Relaxed point defects in TeZr8Ba9O27 (Cm)

Each is one defect in a periodic cell, named by the atoms that it adds and removes. Nearby atoms may have rearranged, and its site needn't be the most stable one. Unless it was free, the lattice is the bulk crystal's, which may come from another functional.

Te in place of one Ba atom (Ba17O54Te3Zr16, charge +3, atomic moments summing to 0.9 μB), relaxed in r2SCAN:
90
Lattice="-0.0285 0 8.4712 8.9294 -8.9343 -0.0223 8.9294 8.9343 -0.0223" pbc="T T T"
Te 17.645 0 -0.002
O 4.297 -1.278 0.24
O 4.294 1.272 0.235
O 1.805 -1.303 0.376
O 1.803 1.304 0.384
Te 3.063 -0.001 1.211
O 17.559 -0.002 1.898
Ba 8.905 -5.922 2.126
O 11.958 -5.766 2.103
Ba 5.952 -2.974 2.127
O 8.914 -3.002 2.087
O 14.852 -2.987 2.067
Ba 11.871 -2.939 2.108
O 6.077 0.002 2.1
Ba 8.947 0.001 2.119
O 11.877 0 2.08
Ba 14.75 -0.001 2.101
Ba 11.87 2.939 2.108
Ba 5.95 2.975 2.128
O 8.914 3.002 2.087
O 14.852 2.984 2.067
O 11.955 5.765 2.102
Ba 8.907 5.923 2.127
Zr 5.905 0.001 4.147
O 10.319 -7.427 4.199
O 7.42 -4.489 4.212
O 10.394 -4.483 4.249
Zr 2.969 -2.964 4.157
Zr 8.908 -2.976 4.202
Zr 14.834 -2.987 4.184
O 10.398 -1.495 4.199
O 13.374 -1.482 4.191
O 16.368 -1.449 4.169
Zr 11.869 0 4.196
Te 17.833 0 4.154
O 16.37 1.449 4.166
O 10.398 1.495 4.2
O 13.374 1.481 4.192
Zr 2.97 2.964 4.156
Zr 8.909 2.976 4.203
Zr 14.834 2.987 4.184
O 7.421 4.49 4.213
O 10.394 4.483 4.25
O 10.32 7.426 4.202
O 13.367 -4.454 4.275
O 4.484 -1.539 4.263
O 7.426 -1.489 4.252
O 4.484 1.538 4.266
O 7.427 1.49 4.251
O 13.368 4.454 4.272
O -0.02 0.001 6.087
Ba 2.965 0 6.109
Ba 8.877 -5.913 6.242
Ba 5.957 -2.988 6.244
Ba 5.956 2.987 6.243
Ba 8.878 5.914 6.242
O 8.898 -2.996 6.33
Ba 11.861 -2.953 6.268
O 14.879 -2.939 6.305
Ba 8.926 0.001 6.268
O 11.864 -0.001 6.311
Ba 14.779 0 6.259
O 14.88 2.938 6.304
O 8.897 2.996 6.33
Ba 11.86 2.952 6.269
O 2.921 -2.867 6.393
O 5.85 0 6.379
O 2.917 2.863 6.394
Zr 11.879 -5.85 8.424
O 10.346 -4.553 8.426
O 7.436 -4.529 8.448
O 4.506 -4.383 8.398
Zr 8.884 -3 8.431
Zr 14.818 -3.009 8.412
O 7.326 -1.568 8.431
O 10.353 -1.504 8.443
O 13.336 -1.515 8.429
O 16.32 -1.45 8.403
Zr 6.061 -0.001 8.421
Zr 11.845 0 8.425
O 16.321 1.449 8.403
O 10.353 1.503 8.442
O 13.338 1.512 8.427
O 7.329 1.565 8.43
Zr 8.885 3 8.432
Zr 14.82 3.008 8.413
O 4.51 4.376 8.398
O 7.437 4.528 8.449
O 10.346 4.552 8.423
Zr 11.88 5.849 8.425

Te in place of one Ba atom (Ba17O54Te3Zr16, charge +1, atomic moments summing to 0.7 μB), loosely relaxed in r2SCAN:
90
Lattice="-0.0285 0 8.4712 8.9294 -8.9343 -0.0223 8.9294 8.9343 -0.0223" pbc="T T T"
Zr 11.917 -5.826 -0.03
O 7.472 -4.526 -0.011
O 13.358 -1.508 -0.024
O 13.375 1.492 -0.028
O 7.474 4.528 -0.015
Zr 11.92 5.821 -0.018
O 4.373 -1.4 0.218
O 4.377 1.403 0.199
O 1.632 -1.552 0.446
O 1.623 1.553 0.392
Te 2.934 -0.005 0.98
O 17.319 0.143 1.737
Ba 8.932 -5.949 2.144
O 11.988 -5.708 2.116
Ba 5.937 -2.982 2.128
O 8.9 -2.974 2.093
O 14.89 -2.957 2.069
Ba 11.877 -2.942 2.118
O 6.104 -0.002 2.108
Ba 8.928 0 2.119
O 11.855 -0.002 2.082
Ba 14.716 -0.01 2.112
Ba 11.888 2.936 2.12
O 14.924 2.917 2.058
Ba 5.939 2.975 2.125
O 8.91 2.999 2.097
O 11.983 5.688 2.12
Ba 8.924 5.94 2.149
Zr 5.908 -0.002 4.149
Te 17.824 -0.004 4.122
O 7.442 -4.497 4.218
O 10.424 -4.417 4.244
Zr 2.983 -2.991 4.168
Zr 8.906 -2.975 4.209
Zr 14.852 -2.983 4.196
O 10.382 -1.478 4.214
O 13.361 -1.483 4.187
O 16.332 -1.468 4.212
Zr 11.854 -0.004 4.199
O 10.385 1.477 4.212
O 13.367 1.472 4.186
Zr 2.978 2.983 4.164
Zr 8.905 2.972 4.216
Zr 14.859 2.97 4.196
O 13.411 4.426 4.245
O 7.439 4.493 4.231
O 10.378 -7.291 4.312
O 13.402 -4.436 4.273
O 4.505 -1.551 4.282
O 7.424 -1.489 4.265
O 7.426 1.484 4.256
O 16.344 1.458 4.251
O 4.505 1.551 4.287
O 10.428 4.409 4.263
O 10.381 7.269 4.303
O 0.024 -0.033 6.051
Ba 2.948 -0.004 6.058
Ba 14.788 -0.008 6.225
Ba 8.923 -5.939 6.25
Ba 5.928 -2.993 6.269
O 8.889 -2.996 6.336
Ba 11.871 -2.977 6.271
O 14.85 -2.959 6.314
Ba 8.886 0 6.282
O 11.876 0.001 6.313
Ba 5.933 2.985 6.274
O 8.886 2.984 6.341
Ba 11.884 2.975 6.276
O 14.823 2.995 6.304
Ba 8.917 5.943 6.26
O 2.986 -2.952 6.419
O 5.857 0.001 6.381
O 2.974 2.958 6.41
O 16.305 1.455 8.12
O 16.286 -1.433 8.279
O 10.39 -4.455 8.438
O 4.51 -4.446 8.45
Zr 8.884 -2.988 8.439
Zr 14.826 -2.995 8.418
O 7.344 -1.542 8.426
O 10.344 -1.478 8.431
Zr 6.02 0.002 8.437
Zr 11.844 -0.001 8.426
Te 17.582 0.018 8.376
O 7.354 1.536 8.44
O 10.355 1.49 8.442
Zr 8.885 2.989 8.443
Zr 14.83 2.989 8.412
O 4.513 4.436 8.434
O 10.382 4.467 8.426
